Relaxed crystal structures

LuNiP (Pnma), relaxed in PBE:
{"group": "Pnma", "cell": {"a": 6.557, "b": 3.849, "c": 7.273}, "sites": [["Lu", "4c", 0.0175, 0.25, 0.188], ["Ni", "4c", 0.1435, 0.25, 0.5604], ["P", "4c", 0.271, 0.25, 0.8865]]}
